Relaxed structures: Fm-3m NdSe(100) on R-3m HgIn(11-20)

3 cells of NdSe(100) on 2 of HgIn(11-20), with [001] along [2-201]; the film is strained by +2.7% and +0.6% in the plane and −0.2% along its normal. The learned potential PET-MAD placed the film on the substrate, for up to three pairs of terminations. DFT then relaxed up to 6 Å on each side of the interface, with the rest of the substrate held and the rest of the film rigid, and the same atoms of each slab alone.

The interface (14 Hg, 14 In, 12 Nd and 12 Se atoms), relaxed in r2SCAN+rVV10:
52
Lattice="2.0195 5.7083 0 -7.6127 5.7083 0 0 0 36" pbc="T T F"
Hg -0.002 0.009 6.54
Hg -2.799 5.718 6.54
In -3.8 2.861 6.7
In -6.596 8.569 6.7
Hg -1.392 2.863 8.41
In -5.203 5.717 8.448
In -0.387 5.717 8.448
Hg -4.189 8.571 8.41
Hg 0.001 0.002 10.23
In -3.801 2.854 10.235
Hg -2.796 5.71 10.23
In -6.598 8.562 10.235
Hg -1.398 2.854 11.991
In -5.205 5.708 11.991
In -0.389 5.708 11.991
Hg -4.195 8.562 11.991
Hg -2.121 5.766 14.383
In 1.437 5.904 14.414
In -2.974 2.834 14.453
Hg 0.255 3.162 14.528
Hg -5.624 4.275 14.671
In -4.821 7.268 14.658
In -1.796 1.515 16.985
In -3.695 5.497 17.036
Hg -0.876 4.414 17.152
In -6.622 6.244 17.156
Hg -2.585 8.322 17.265
Hg -5.58 9.13 17.285
Nd 0.088 2.525 19.744
Nd -1.731 6.354 19.689
Nd -5.634 4.431 19.775
Se -2.753 3.496 20.274
Se 1.103 5.383 20.282
Se -4.629 7.278 20.291
Se 0.104 2.534 23.025
Se -5.645 4.436 23.029
Se -1.758 6.341 23.022
Nd -2.771 3.486 23.173
Nd 1.115 5.391 23.172
Nd -4.632 7.288 23.174
Nd 0.106 2.536 26.118
Se -2.77 3.489 26.085
Nd -5.642 4.439 26.118
Se 1.114 5.391 26.085
Nd -1.758 6.341 26.118
Se -4.635 7.294 26.085
Nd -2.77 3.488 28.985
Nd 1.114 5.391 28.985
Nd -4.634 7.293 28.985
Se 0.105 2.538 29.281
Se -5.643 4.44 29.281
Se -1.759 6.343 29.281

The strained slab of Fm-3m NdSe(100) alone (12 Nd and 12 Se atoms), relaxed in r2SCAN+rVV10:
24
Lattice="2.0195 5.7083 0 -7.6127 5.7083 0 0 0 22.4" pbc="T T F"
Se -2.78 3.493 6.608
Se 1.103 5.395 6.609
Se -4.645 7.299 6.608
Nd 0.093 2.541 6.951
Nd -5.654 4.444 6.951
Nd -1.771 6.348 6.951
Nd -2.782 3.491 9.662
Nd 1.103 5.395 9.662
Nd -4.644 7.296 9.662
Se 0.094 2.54 9.795
Se -5.656 4.442 9.795
Se -1.771 6.345 9.796
Nd 0.094 2.536 12.728
Se -2.783 3.489 12.695
Nd -5.654 4.439 12.728
Se 1.101 5.391 12.695
Nd -1.77 6.342 12.728
Se -4.647 7.294 12.695
Nd -2.782 3.488 15.596
Nd 1.102 5.391 15.596
Nd -4.646 7.293 15.596
Se 0.093 2.538 15.891
Se -5.655 4.441 15.891
Se -1.772 6.343 15.891
